Relaxed structures: amorphous SiO2/HfO2 with an oxide layer of 50% Ho and 50% In

Each slab has the added oxide between SiO2 below and HfO2 above. Learned potentials melted, quenched and relaxed it. DFT then relaxed only its middle, for up to 12 steps.

A slab (Hf24Ho4In4O108Si24), relaxed in r2SCAN:
164
Lattice="10.5 0 0 0 10.5 0 0 0 29" pbc="T T F"
O 10.209 9.089 5.329
O 7.659 10.104 5.32
O 9.969 1.146 5.417
O 5.818 1.536 5.434
O 5.078 9.391 5.394
O 4.571 6.675 5.511
O 2.568 8.235 5.53
O 1.618 2.688 5.68
Si 9.177 10.267 5.85
Si 6.171 0 5.896
O 4.926 4.071 5.881
O 2.42 5.132 5.921
Si 4.148 8.184 5.984
Si 1.2 8.951 6.044
O 7.561 3.459 6.069
O 1.77 10.483 6.056
Si 0.911 1.338 6.186
Si 6.017 2.934 6.274
Si 4.015 5.354 6.299
Si 1.333 4.062 6.514
O 10.188 4.301 6.521
Si 8.727 3.839 7.158
O 0.701 8.116 7.348
O 6.209 0.022 7.526
O 9.097 10.41 7.49
O 4.386 8.223 7.606
O 0.667 1.459 7.785
O 5.759 2.565 7.844
O 4.184 5.686 7.907
O 1.819 3.884 8.036
O 8.077 5.046 8.02
O 8.884 2.545 8.132
Si 9.695 1.157 8.376
Si 5.887 1.155 8.635
Si 4.749 7.035 8.667
O 6.361 6.863 8.877
Si 0.97 7.788 8.883
O 1.416 6.263 9.057
Si 1.235 4.662 9.341
O 4.581 0.764 9.506
O 10.058 8.255 9.541
O 10.156 4.48 9.63
Si 8.581 4.847 9.603
O 9.881 0.521 9.832
O 7.07 1.291 9.784
O 2.039 8.675 9.76
O 4.09 7.272 10.085
O 7.75 3.709 10.348
Si 9.64 9.531 10.448
O 8.24 6.172 10.467
Si 6.663 6.545 10.511
O 2.099 4.173 10.587
O 8.063 9.414 10.785
Si 7.345 2.314 11.034
O 5.722 5.336 11.043
Si 2.97 8.132 10.96
In 3.725 5.17 11.067
In 4.584 0.625 11.527
O 6.425 7.706 11.64
O 10.463 9.444 11.821
O 5.932 2.448 11.897
O 2.608 6.881 11.947
O 8.532 1.918 12.047
O 3.644 9.178 11.967
Si 7.214 9.05 12.101
O 6.167 10.192 12.598
O 3.162 1.486 12.729
O 3.85 4.547 13.043
O 0.427 1.099 13.443
O 8.198 8.936 13.415
Hf 10.039 9.765 13.677
Si 1.963 1.542 13.756
In 9.33 2.557 13.81
Ho 5.712 3.478 13.817
Ho 3.622 7.568 13.794
O 1.603 3.172 13.947
O 1.396 8.766 14.018
Si 2.78 4.237 14.191
O 5.736 8.16 14.545
O 7.758 3.742 14.56
O 2.135 5.701 14.637
O 8.545 0.785 14.702
Ho 6.564 10.211 14.879
O 5.49 1.648 14.961
O 2.398 0.779 15.171
O 5.051 5.838 15.155
O 3.757 3.536 15.325
O 10.066 5.208 15.253
O 7.675 6.385 15.596
Si 6.184 6.961 15.565
Si 0.894 5.856 15.795
Hf 1.478 9.044 15.94
O 10.27 9.952 15.895
O 10.099 2.734 16.012
O 3.252 7.81 15.98
Hf 4.014 1.443 16.275
Hf 8.349 4.614 16.28
O 0.644 7.313 16.45
O 4.789 10.109 16.494
Hf 9.107 0.968 16.686
O 1.68 5.065 17.014
Ho 3.974 5.07 16.975
O 7.503 10.239 17.037
O 5.932 7.558 17.099
O 7.886 2.642 17.309
O 6.379 4.794 17.36
O 2.546 2.624 17.452
Hf 4.106 8.519 17.535
Hf 0.588 3.201 17.712
O 2.352 9.668 17.711
O 4.858 1.853 18.142
O 9.797 4.792 18.066
O 0.036 1.306 18.172
O 4.109 6.752 18.562
Hf 6.547 2.888 18.747
O 9.51 9.471 18.747
Hf 7.619 9.669 18.922
In 0.72 6.079 19.03
O 4.641 4.23 19.054
Hf 5.996 6.091 19.052
Hf 0.895 9.959 19.158
Hf 3.328 2.709 19.305
O 1.804 4.179 19.511
O 1.448 7.954 19.542
O 7.209 1.018 19.573
O 6.988 7.844 19.557
O 2.173 0.986 19.704
O 7.192 4.532 19.703
O 0.494 2.686 21.257
O 5.745 2.688 21.261
O 0.5 6.189 21.259
O 5.748 6.186 21.26
O 0.497 9.69 21.26
O 5.748 9.689 21.261
O 3.023 2.688 21.459
O 8.274 2.687 21.456
O 3.027 6.186 21.457
O 8.276 6.187 21.454
O 3.026 9.688 21.457
O 8.275 9.687 21.463
Hf 1.912 0.936 21.742
Hf 7.163 0.937 21.746
Hf 1.913 4.437 21.744
Hf 7.162 4.437 21.743
Hf 1.914 7.937 21.743
Hf 7.164 7.937 21.745
Hf 4.498 2.687 22.848
Hf 9.749 2.686 22.844
Hf 4.5 6.185 22.847
Hf 9.749 6.186 22.845
Hf 4.5 9.687 22.846
Hf 9.752 9.686 22.848
O 0.548 0.938 23.216
O 5.796 0.939 23.219
O 0.545 4.436 23.214
O 5.795 4.436 23.217
O 0.547 7.938 23.215
O 5.797 7.935 23.217
O 3.354 0.937 23.27
O 8.606 0.939 23.272
O 3.353 4.438 23.272
O 8.604 4.437 23.267
O 3.356 7.938 23.269
O 8.605 7.934 23.271

A slab (Hf24Ho4In4O108Si24), relaxed in r2SCAN:
164
Lattice="10.5 0 0 0 10.5 0 0 0 30" pbc="T T F"
O 7.376 3.233 5.401
O 6.539 0.26 5.809
Si 7.037 1.801 6.186
O 9.09 5.178 6.301
Si 7.638 4.477 6.441
O 6.461 5.6 6.355
O 8.537 1.467 6.714
O 4.227 7.091 6.814
O 10.352 9.984 6.77
O 5.668 2.308 6.926
O 6.605 8.215 6.873
O 0.634 2.072 6.994
O 10.481 7.232 7.029
Si 6.073 9.755 7.025
Si 5.798 6.813 7.184
O 4.453 9.65 7.162
Si 9.944 0.983 7.3
O 2.06 8.692 7.296
O 3.15 3.108 7.391
O 0.946 4.693 7.402
Si 10.15 5.696 7.426
Si 0.469 8.68 7.546
Si 3.575 8.362 7.632
Si 1.544 3.213 7.732
O 7.687 3.846 7.94
Si 4.573 2.698 8.052
O 6.627 10.364 8.441
O 5.784 6.479 8.791
O 9.738 0.863 8.901
O 9.519 5.755 8.919
O 4.537 1.378 9.007
O 5.279 3.87 8.966
O 0.088 8.867 9.128
O 3.736 7.984 9.221
O 1.504 2.949 9.319
Si 6.876 3.673 9.324
Si 5.978 0.838 9.573
O 6.97 2.126 9.82
Si 10.343 10.262 9.904
Si 4.912 7.172 9.954
O 7.505 4.776 10.301
O 1.212 0.463 10.442
Si 8.832 5.723 10.403
Si 1.302 2.074 10.685
O 5.907 8.15 10.716
O 8.595 7.256 10.888
O 5.817 0.138 11.015
O 4.224 6.214 11.023
O 9.278 9.904 11.031
O 10.374 2.466 11.373
O 9.697 4.996 11.583
O 2.48 2.22 11.834
Si 8.787 8.57 11.819
Si 5.965 9.259 11.866
O 4.514 3.957 12.055
Si 4.85 5.518 12.347
Si 9.699 3.568 12.389
O 7.441 9.13 12.526
O 6.395 5.791 12.566
Si 3.803 2.705 12.751
O 9.93 8.286 12.904
O 8.191 3.229 12.95
O 2.05 8.45 13.048
O 4.891 1.601 13.121
O 4.927 9.028 13.072
O 0.165 3.624 13.672
O 4.028 6.094 13.664
Si 0.654 8.867 13.744
In 1.288 2.034 14.123
Ho 6.661 2.066 14.122
O 3.064 3.194 14.123
In 7.504 5.084 14.121
O 0.599 10.471 14.141
Hf 3.587 8.113 14.164
O 7.974 7.014 14.606
O 5.902 3.853 14.879
O 0.636 8.174 15.228
Ho 3.988 4.707 15.538
O 3.14 9.503 15.624
O 8.511 4.226 15.78
O 3.352 6.897 16.002
O 6.84 0.893 16.104
O 1.688 1.583 16.08
Si 8.161 7.504 16.092
O 8.482 9.128 16.2
O 1.88 4.535 16.385
Ho 0.904 10.11 16.422
In 1.197 6.562 16.5
Si 8.098 0.097 16.741
O 9.48 0.941 16.719
O 9.41 6.674 16.821
O 6.807 7.28 16.986
O 4.083 3.027 17.15
Hf 9.141 4.729 17.446
In 3.601 8.553 17.368
Hf 2.11 2.894 17.472
O 1.499 8.223 17.853
Ho 5.672 1.862 17.962
O 0.069 3.322 18.085
O 7.875 0.111 18.403
O 4.26 0.275 18.38
O 7.819 2.873 18.385
O 4.568 5.53 18.447
O 0.88 0.81 18.523
O 0.623 5.717 18.526
Hf 9.465 1.747 18.747
O 7.747 5.367 18.768
Hf 6.173 6.769 18.802
O 4.734 8.235 19.033
O 2.427 3.471 19.529
Hf 0.942 7.312 19.777
O 5.622 3.133 19.873
O 7.25 7.976 19.941
O 10.061 8.774 19.933
Hf 0.639 4.383 20.147
Hf 4.116 4.568 20.059
Hf 4.272 9.902 20.147
Hf 7.428 4.034 20.2
O 2.352 8.753 20.226
Hf 7.99 9.653 20.231
Hf 1.014 10.285 20.221
O 9.421 3.312 20.341
O 6.158 0.194 20.599
O 9.577 0.695 20.588
O 2.419 5.863 20.641
O 2.732 0.716 20.729
O 6.024 5.612 20.664
O 10.021 6.022 20.717
O 0.871 4.627 22.31
O 4.365 4.628 22.308
O 7.867 4.633 22.304
O 0.865 9.879 22.306
O 4.373 9.88 22.305
O 7.864 9.881 22.307
O 0.867 1.903 22.506
O 4.37 1.904 22.5
O 7.868 1.909 22.491
O 0.87 7.153 22.502
O 4.368 7.155 22.498
O 7.867 7.156 22.499
Hf 2.617 0.791 22.79
Hf 6.12 0.788 22.789
Hf 9.615 0.791 22.79
Hf 2.618 6.038 22.794
Hf 6.117 6.04 22.789
Hf 9.617 6.042 22.79
Hf 0.867 3.377 23.894
Hf 4.369 3.373 23.891
Hf 7.867 3.375 23.886
Hf 0.868 8.625 23.89
Hf 4.369 8.625 23.889
Hf 7.867 8.625 23.891
O 2.619 2.226 24.317
O 6.122 2.224 24.314
O 9.613 2.227 24.317
O 2.617 4.666 24.268
O 6.116 4.665 24.26
O 9.616 4.668 24.261
O 2.619 7.477 24.317
O 6.116 7.474 24.316
O 9.617 7.477 24.316
O 2.618 9.918 24.258
O 6.117 9.917 24.265
O 9.612 9.918 24.262

A slab (Hf24Ho4In4O108Si24), relaxed in r2SCAN:
164
Lattice="10.5 0 0 0 10.5 0 0 0 29" pbc="T T F"
O 6.931 1.698 5.242
O 6.355 4.455 5.472
O 7.755 9.486 5.466
O 8.863 3.273 5.591
O 6.727 7.056 5.741
O 9.401 7.14 5.829
Si 7.271 3.165 5.886
Si 6.895 0.259 6.044
O 5.298 10.439 6.046
O 0.881 2.665 6.079
Si 8.002 7.991 6.128
O 4.234 6.1 6.156
Si 5.842 5.8 6.287
O 1.516 6.285 6.295
O 3.029 1.208 6.664
Si 10.006 3.238 6.728
O 3.01 3.944 6.686
Si 10.464 6.344 6.835
Si 2.876 5.554 6.88
Si 2.219 2.569 6.998
Si 4.367 0.51 7.249
O 10.113 4.796 7.174
O 7.133 3.147 7.499
O 7.339 0.576 7.602
O 8.03 8.326 7.712
O 6.109 5.636 7.874
O 9.803 2.257 8.047
O 5.075 1.674 8.152
O 4.183 9.731 8.211
O 10.271 7.116 8.259
Si 6.678 1.872 8.369
O 2.779 5.827 8.479
O 1.797 2.549 8.578
Si 8.895 7.682 8.917
Si 6.205 6.49 9.241
O 5.851 8.063 9.18
Si 0.315 2.564 9.322
Si 4.546 8.939 9.533
O 7.818 6.554 9.652
O 7.334 2.016 9.858
Si 3.361 6.266 9.929
O 3.389 7.894 9.965
O 9.314 8.696 10.052
O 0.447 3.924 10.188
O 4.976 5.843 10.152
O 10.055 1.507 10.298
O 4.876 10.052 10.664
Si 8.521 1.573 10.921
O 2.321 5.678 11.003
O 8.118 0.061 11.411
Si 0.927 4.889 11.422
Si 9.151 9.319 11.522
O 10.18 5.778 11.844
O 2.656 9.645 11.895
O 0.053 10.009 11.911
Si 4.198 10.065 12.125
O 8.663 2.512 12.232
O 8.777 8.234 12.647
O 1.412 3.991 12.708
Ho 8.297 6.001 12.813
Si 1.369 9.936 12.799
O 4.188 1.008 12.879
O 4.902 8.879 12.961
O 1.566 0.988 13.373
In 9.775 1.829 13.835
Si 3.08 1.315 14.049
O 6.691 7.254 13.952
O 1.214 8.915 14.005
O 7.012 4.655 14.199
Si 1.647 3.831 14.306
Si 5.818 8.589 14.251
O 2.96 2.862 14.49
In 9.726 8.304 14.625
O 9.173 6.221 14.708
O 9.78 0.041 14.947
O 6.282 10.022 14.865
O 0.348 3.146 14.992
O 8.107 2.241 15.118
O 3.205 0.206 15.206
Si 6.981 3.388 15.201
O 1.833 5.193 15.168
O 5.55 2.691 15.443
O 4.961 7.948 15.526
Hf 6.484 6.185 15.797
Ho 3.067 6.823 16.041
Ho 7.936 0.234 16.139
O 0.912 7.638 16.066
O 8.167 8.462 16.053
O 4.794 5.312 16.177
In 10.467 5.78 16.213
Ho 1.231 9.871 16.275
In 4.731 9.966 16.571
O 7.248 4.248 16.658
O 3.031 8.829 17.247
Hf 4.936 3.135 17.305
O 1.724 1.109 17.582
O 4.322 1.215 17.613
O 10.082 4.312 17.668
O 6.746 6.866 17.716
O 9.85 9.712 17.654
O 6.718 1.982 17.816
O 6.559 9.812 17.766
O 9.65 6.859 17.913
O 9.725 1.816 18.055
O 3.015 3.525 18.057
O 2.801 6.371 18.114
Hf 8.276 8.369 18.13
Hf 1.05 2.917 18.163
Hf 8.271 3.185 18.292
O 5.208 4.468 18.965
Hf 2.844 8.239 19.207
Hf 3.069 0.818 19.291
Hf 10.143 0.268 19.382
Hf 6.444 0.617 19.423
O 8.172 4.737 19.502
Hf 3.201 5.088 19.503
Hf 10.103 5.792 19.494
Hf 6.469 5.968 19.49
O 4.254 9.708 19.487
O 1.518 9.78 19.48
O 1.217 4.49 19.608
O 8.268 9.926 19.604
O 1.18 1.86 19.927
O 4.549 6.907 19.937
O 4.752 1.833 20
O 7.994 1.979 19.96
O 1.169 7.145 19.989
O 8.134 7.221 19.954
O 9.925 0.645 21.584
O 2.927 0.651 21.587
O 6.429 0.652 21.587
O 2.921 5.9 21.585
O 6.427 5.902 21.582
O 9.93 5.895 21.583
O 2.928 3.176 21.776
O 6.427 3.178 21.773
O 9.927 3.171 21.779
O 2.927 8.426 21.776
O 6.426 8.428 21.774
O 9.928 8.423 21.776
Hf 1.177 2.058 22.068
Hf 4.677 2.061 22.068
Hf 8.176 2.058 22.069
Hf 1.176 7.306 22.069
Hf 4.675 7.312 22.065
Hf 8.176 7.309 22.064
Hf 2.926 4.644 23.167
Hf 6.427 4.645 23.164
Hf 9.927 4.643 23.167
Hf 2.927 9.893 23.169
Hf 6.428 9.894 23.167
Hf 9.927 9.892 23.167
O 1.175 0.683 23.539
O 4.677 0.686 23.539
O 8.177 0.685 23.543
O 1.174 5.934 23.544
O 4.675 5.936 23.535
O 8.176 5.936 23.535
O 1.178 3.492 23.594
O 4.677 3.495 23.593
O 8.174 3.495 23.594
O 1.177 8.742 23.595
O 4.678 8.744 23.595
O 8.176 8.743 23.59

A slab (Hf24Ho4In4O108Si24), relaxed in r2SCAN:
164
Lattice="10.5 0 0 0 10.5 0 0 0 29" pbc="T T F"
O 0.493 5.216 5.103
O 2.573 7.153 5.29
O 10.473 7.84 5.545
O 10.097 2.412 5.706
Si 1.056 6.641 5.728
O 5.292 7.533 5.81
O 3.752 9.564 5.842
O 7.954 8.522 5.955
Si 0.107 3.94 6.095
Si 3.743 7.962 6.143
O 7.368 5.939 6.17
O 5.491 1.182 6.309
Si 6.806 7.455 6.426
O 10.063 10.273 6.433
Si 9.496 8.738 6.498
O 2.925 1.389 6.581
Si 4.159 0.345 6.734
O 8.011 1.134 6.842
Si 9.605 1.288 6.814
O 1.523 3.655 6.798
O 6.892 3.44 6.963
O 9.396 4.462 7.032
Si 6.64 1.864 7.24
Si 7.82 4.749 7.196
O 1.114 6.364 7.32
Si 2.595 2.684 7.472
O 3.295 7.754 7.707
O 3.906 3.559 7.791
O 6.683 7.696 8.037
O 9.544 8.254 8.059
O 10.08 1.79 8.308
O 5.128 5.672 8.259
O 4.412 10.347 8.271
Si 2.109 6.927 8.452
O 7.615 5.301 8.714
O 6.284 1.548 8.805
O 2.072 2.208 8.908
Si 4.027 4.717 8.912
Si 6.416 6.373 8.922
O 2.743 5.643 9.224
O 1.267 7.875 9.445
Si 5.372 0.368 9.468
Si 0.566 2.327 9.479
Si 10.134 7.951 9.557
O 0.301 3.884 9.872
O 9.648 6.449 10.037
O 6.171 9.635 10.149
O 4.446 3.94 10.276
O 6.135 6.928 10.41
O 9.775 9.255 10.521
O 4.534 1.126 10.667
O 0.524 1.223 10.658
Si 9.808 4.91 10.727
O 8.505 3.917 10.863
Si 5.939 8.363 11.147
O 8.534 1.139 11.194
Si 4.837 2.687 11.204
Si 9.893 0.227 11.281
O 6.391 2.647 11.523
Si 8.001 2.629 11.73
O 4.41 8.631 11.699
O 10.332 5.225 12.184
O 6.936 8.345 12.402
O 3.987 2.619 12.569
O 2.1 7.414 12.569
O 10.374 10.477 12.813
Si 3.623 7.713 12.883
Ho 4.346 0.355 13.236
O 4.523 6.448 13.24
O 8.332 2.785 13.272
O 2.158 1.166 13.64
Ho 0.59 6.46 13.628
O 6.662 0.028 13.796
Si 7.133 8.943 13.919
O 3.64 8.944 14.021
Si 0.738 0.485 14.117
Hf 2.675 3.224 14.1
O 8.644 8.612 14.339
O 1.532 4.73 14.445
In 8.055 1.521 14.81
O 10.322 1.612 14.893
O 4.4 3.714 14.953
O 6.087 8.232 14.983
Ho 5.278 5.72 15.085
O 0.967 9.756 15.151
O 4.454 0.469 15.526
O 7.308 5.779 15.748
O 6.554 2.541 15.842
O 0.007 6.927 15.855
Hf 4.425 8.854 15.929
O 2.486 2.563 15.989
O 3.696 6.931 16.037
In 9.755 9.016 16.04
O 9.117 3.758 16.312
Hf 4.591 2.275 16.449
O 8.29 0.105 16.459
In 0.51 2.924 16.489
Hf 8.972 5.753 16.601
Ho 1.918 6.832 17.326
In 7.302 3.385 17.593
O 3.181 8.887 17.624
O 5.262 4.237 17.654
O 0.66 4.896 17.744
O 5.68 8.735 17.698
O 0.56 1.287 17.89
O 8.606 8.216 17.887
O 0.714 8.751 17.885
O 6.178 1.278 18.028
Hf 7.278 9.951 18.047
O 3.473 1.517 18.157
Hf 2.053 10.401 18.379
O 8.408 5.378 18.482
O 3.442 6.496 19.025
O 8.695 2.909 19.069
Hf 10.055 4.753 19.433
Hf 4.843 5.082 19.444
Hf 4.529 8.363 19.36
Hf 9.919 8.519 19.401
Hf 9.914 1.456 19.537
O 8.693 10.283 19.457
Hf 4.858 1.221 19.554
O 3.428 10.072 19.829
O 0.275 6.671 19.869
O 5.861 6.682 19.939
O 5.971 9.981 19.946
O 0.615 3.09 20.044
O 5.538 3.139 20.026
O 0.715 10.165 19.983
O 4.656 1.374 21.628
O 9.906 1.371 21.624
O 4.656 4.878 21.63
O 9.907 4.873 21.62
O 4.655 8.374 21.631
O 9.905 8.372 21.621
O 1.936 1.371 21.828
O 7.185 1.37 21.814
O 1.937 4.87 21.824
O 7.186 4.871 21.816
O 1.936 8.373 21.826
O 7.182 8.369 21.822
Hf 0.823 3.12 22.109
Hf 6.071 3.12 22.105
Hf 0.823 6.621 22.106
Hf 6.069 6.618 22.113
Hf 0.822 10.12 22.109
Hf 6.071 10.121 22.108
Hf 3.41 1.371 23.216
Hf 8.656 1.369 23.206
Hf 3.408 4.87 23.217
Hf 8.659 4.868 23.205
Hf 3.408 8.371 23.218
Hf 8.659 8.367 23.207
O 2.263 3.121 23.641
O 4.706 3.124 23.582
O 7.512 3.118 23.629
O 9.954 3.123 23.58
O 2.263 6.621 23.637
O 4.705 6.622 23.592
O 7.513 6.616 23.635
O 9.954 6.618 23.577
O 2.264 10.121 23.64
O 4.707 10.123 23.586
O 7.514 10.122 23.63
O 9.955 10.117 23.58

A slab (Hf24Ho4In4O108Si24), relaxed in r2SCAN:
164
Lattice="10.5 0 0 0 10.5 0 0 0 29" pbc="T T F"
O 1.396 0.926 5.222
O 4.021 1.155 5.264
O 2.792 8.955 5.269
O 6.609 2.054 5.418
O 0.823 3.657 5.527
Si 2.76 0.124 5.682
O 9.337 1.757 5.669
O 4.261 6.503 5.719
O 4.731 3.863 5.792
Si 0.438 2.083 5.912
Si 5.057 2.26 5.95
O 1.676 6.366 6.117
Si 2.963 7.455 6.1
O 9.622 5.495 6.329
Si 7.914 2.068 6.423
Si 0.707 5.04 6.466
Si 5.08 5.308 6.517
O 6.716 5.609 6.53
O 8.079 3.522 7.127
Si 8.201 5.135 7.099
O 2.84 0.066 7.301
O 0.707 1.94 7.494
O 7.493 1.018 7.613
O 5.08 1.998 7.563
O 3.342 8.028 7.577
O 5.368 9.921 7.876
O 1.086 4.467 7.978
O 4.499 5.243 8.046
Si 3.788 9.513 8.07
Si 6.01 0.874 8.292
O 8.447 5.785 8.556
Si 0.792 3.009 8.697
O 2.068 2.677 9.573
Si 4.842 4.998 9.634
O 3.528 9.609 9.621
O 10.002 3.058 9.774
O 6.08 1.137 9.88
O 4.793 3.415 10.005
O 6.292 5.629 9.973
Si 7.866 5.939 10.037
O 8.187 7.464 10.473
O 3.842 5.676 10.738
Si 5.232 2.118 10.861
O 8.603 4.918 11.047
Si 3.737 10.024 11.131
O 3.857 1.184 11.248
Si 9.6 3.66 11.256
O 10.258 9.02 11.277
Ho 2.036 2.54 11.588
Si 8.812 8.398 11.62
O 5.153 9.476 11.659
O 2.4 9.43 11.775
O 0.739 0.939 12.034
O 0.483 4.086 12.009
O 7.769 9.607 11.953
Si 0.874 9.865 12.149
O 5.874 2.501 12.241
O 8.829 2.652 12.322
Si 3.805 5.598 12.375
Si 6.372 9.544 12.718
O 3.155 4.107 12.87
O 2.766 6.687 12.954
O 8.795 7.499 12.967
O 5.261 5.555 13.12
O 6.054 8.267 13.743
O 0.751 9.311 13.674
Si 8.704 2.68 13.943
In 5.183 3.533 13.886
O 6.133 0.065 13.959
Ho 1.142 4.817 14.043
O 3.584 9.769 14.114
O 0.373 6.812 14.37
Si 9.37 7.347 14.451
Hf 2.321 7.951 14.536
O 7.273 3.273 14.593
O 9.784 3.712 14.584
Si 5.018 9.233 14.749
O 8.676 1.223 14.781
O 1.333 1.406 15.212
Ho 6.029 6.496 15.235
O 4.911 2.048 15.306
O 8.397 6.311 15.303
In 10.398 10.397 15.312
O 4.3 7.846 15.385
O 9.216 8.641 15.457
In 3.288 0.77 15.642
O 2.381 6.19 15.591
O 2.236 3.746 15.743
O 4.7 4.83 15.673
Hf 6.682 1.236 15.891
O 1.724 9.195 16.082
O 5.158 10.128 16.149
Si 3.202 4.972 16.266
In 8.276 4.218 16.39
O 6.662 8.116 16.663
Hf 1.19 2.459 17.002
O 7.223 2.577 17.248
O 10.067 3.63 17.239
Hf 8.538 7.528 17.243
O 7.118 5.641 17.436
O 0.177 0.646 17.477
O 2.933 1.653 17.6
O 6.885 0.196 17.757
O 3.14 5.03 17.857
O 9.797 6.027 18.012
Hf 1.552 9.342 18.049
O 10.098 8.698 18.081
Hf 5.501 9.132 18.067
O 3.571 9.797 18.145
O 4.952 7.335 18.874
O 0.935 2.617 19.137
O 1.942 7.696 19.09
O 7.794 7.731 19.122
Hf 10.1 4.207 19.163
Hf 6.988 1.482 19.322
Hf 3.644 1.015 19.42
O 5.14 2.241 19.361
Hf 6.672 6.078 19.385
Hf 3.286 6.165 19.439
Hf 10.153 0.996 19.488
O 8.797 2.535 19.48
Ho 10.335 7.249 19.672
O 5.237 10.25 19.91
O 1.483 10.458 19.875
O 8.476 0.015 19.988
O 4.977 5.105 20.026
O 8.454 5.127 20.019
O 1.285 5.254 19.959
O 3.258 1.095 21.609
O 6.747 1.095 21.61
O 10.248 1.095 21.607
O 3.256 6.344 21.608
O 6.75 6.346 21.608
O 10.252 6.346 21.607
O 3.254 3.814 21.798
O 6.756 3.815 21.8
O 10.252 3.815 21.796
O 3.252 9.065 21.808
O 6.746 9.064 21.809
O 10.248 9.066 21.811
Hf 1.504 4.929 22.085
Hf 5.005 4.932 22.085
Hf 8.504 4.93 22.087
Hf 1.5 10.177 22.092
Hf 5 10.182 22.097
Hf 8.496 10.178 22.094
Hf 3.252 2.343 23.192
Hf 6.752 2.344 23.194
Hf 10.25 2.342 23.19
Hf 3.25 7.59 23.197
Hf 6.747 7.589 23.198
Hf 10.249 7.589 23.197
O 1.5 1.043 23.564
O 5.001 1.047 23.573
O 8.497 1.044 23.566
O 1.501 3.485 23.61
O 5.003 3.489 23.611
O 8.505 3.487 23.616
O 1.5 6.29 23.563
O 5.001 6.292 23.567
O 8.501 6.292 23.565
O 1.5 8.733 23.619
O 4.997 8.736 23.626
O 8.496 8.733 23.621

A slab (Hf24Ho4In4O108Si24), relaxed in r2SCAN:
164
Lattice="10.5 0 0 0 10.5 0 0 0 29" pbc="T T F"
O 1.267 0.123 5.259
O 2.345 2.781 5.431
O 0.49 7.967 5.363
O 6.557 0.323 5.453
O 9.202 10.196 5.5
O 3.813 0.568 5.571
O 9.549 5.747 5.751
Si 0.176 9.542 5.831
Si 2.338 1.19 5.888
O 1.743 5.409 5.916
O 5.148 8.707 5.86
O 7.135 4.186 6.077
O 4.388 4.452 6.144
Si 0.481 6.482 6.149
Si 5.132 10.328 6.116
O 7.004 6.656 6.172
Si 2.765 4.144 6.286
Si 7.849 10.387 6.384
Si 8.097 5.47 6.452
Si 6.256 7.944 6.791
Si 5.749 4.013 6.967
O 7.51 8.94 7.055
O 0.181 9.492 7.445
O 1.971 1.234 7.472
O 5.652 2.505 7.521
O 7.8 0.941 7.645
O 5.297 0.058 7.742
O 0.517 6.892 7.723
O 2.685 3.723 7.856
O 8.501 5.274 8.028
O 5.387 7.601 8.121
Si 6.307 1.23 8.293
O 5.978 4.854 8.358
Si 0.326 8.301 8.513
Si 2.272 2.344 8.601
Si 7.333 5.143 9.236
O 9.473 8.163 9.379
O 3.468 1.786 9.544
O 0.997 2.715 9.511
O 1.46 8.811 9.486
Si 5.267 8.061 9.679
O 6.534 1.254 9.857
Ho 1.171 4.96 9.876
O 2.515 6.484 9.927
O 3.871 8.797 10.012
O 7.702 6.468 10.104
O 6.412 9.124 10.101
O 7.254 3.942 10.319
Si 2.521 8.005 10.401
O 5.222 6.727 10.576
Si 9.041 7.22 10.627
Si 6.395 0.02 10.94
O 10.234 6.12 10.916
Si 4.005 1.688 11.091
O 4.836 3.078 11.274
O 4.902 0.393 11.505
In 0.791 2.125 11.608
Si 6.288 3.731 11.638
O 1.879 4.051 11.723
O 9.4 2.613 11.882
O 2.707 1.397 12.03
O 2.074 8.194 11.967
O 7.43 0.022 12.104
O 9.046 7.966 12.066
Si 5.152 6.414 12.17
O 0.269 0.229 12.316
O 6.166 5.168 12.36
O 3.702 5.792 12.5
O 6.954 2.757 12.725
Si 2.764 4.584 13.023
Ho 0.405 6.966 13.009
O 5.444 7.731 13.026
In 9.055 9.866 13.115
In 2.03 10.005 13.054
Si 8.52 2.852 13.181
O 8.811 4.428 13.543
O 3.616 3.5 13.839
O 1.658 5.4 13.899
O 0.427 8.864 14.236
O 3.557 10.319 14.377
O 8.652 1.832 14.453
Ho 5.503 9.159 14.536
O 7.721 9.694 14.756
In 3.957 1.851 14.935
Si 8.674 5.309 14.882
O 9.852 6.427 14.885
O 7.2 5.923 15.021
O 1.023 2.934 15.067
O 5.752 0.954 15.451
Hf 7.616 0.875 15.912
Ho 0.914 5.045 15.899
O 4.705 7.517 15.998
O 9.185 4.307 16.063
O 1.798 7.184 16.095
O 0.749 0.383 16.154
Hf 0.721 8.868 16.243
Si 1.168 1.942 16.287
Hf 5.847 5.832 16.407
O 4.847 4.173 16.498
O 2.77 2.091 16.758
O 7.803 9.937 17.379
Hf 3.259 7.282 17.467
O 0.342 2.571 17.589
O 2.384 9.12 17.621
O 7.818 2.321 17.656
O 2.583 5.278 17.731
O 7.397 5.387 17.695
O 10.41 5.581 17.973
Hf 3.915 3.375 18.115
Hf 9.007 4.018 18.061
O 10.286 8.634 18.067
O 5.072 6.591 18.329
O 4.962 1.716 18.421
Hf 8.508 9.376 19.027
Hf 6.594 2.199 19.318
Hf 1.256 5.309 19.341
O 5.311 4.056 19.375
Hf 6.509 5.775 19.432
Hf 1.327 9.287 19.352
O 10.235 0.186 19.499
Hf 0.765 1.949 19.53
O 2.158 7.312 19.622
O 2.425 3.588 19.694
O 10.341 3.753 19.739
O 2.278 0.498 19.821
O 7.764 3.981 19.829
O 7.771 7.496 19.786
O 7.603 0.474 19.904
O 1.228 2.145 21.502
O 6.474 2.15 21.507
O 1.219 5.649 21.505
O 6.471 5.644 21.492
O 1.221 9.139 21.507
O 6.474 9.14 21.5
O 3.752 2.143 21.7
O 9 2.147 21.695
O 3.745 5.644 21.694
O 8.998 5.647 21.704
O 3.749 9.142 21.695
O 8.999 9.148 21.708
Hf 2.636 0.393 21.986
Hf 7.887 0.397 21.991
Hf 2.635 3.893 21.985
Hf 7.884 3.897 21.985
Hf 2.631 7.394 21.989
Hf 7.886 7.396 21.985
Hf 5.22 2.144 23.09
Hf 10.471 2.146 23.084
Hf 5.221 5.643 23.077
Hf 10.469 5.645 23.093
Hf 5.22 9.141 23.082
Hf 10.472 9.145 23.094
O 1.265 0.396 23.457
O 4.074 0.392 23.513
O 6.513 0.393 23.458
O 9.325 0.402 23.519
O 1.264 3.897 23.457
O 4.073 3.895 23.511
O 6.514 3.9 23.457
O 9.322 3.894 23.514
O 1.263 7.396 23.467
O 4.073 7.394 23.509
O 6.513 7.39 23.453
O 9.321 7.397 23.519
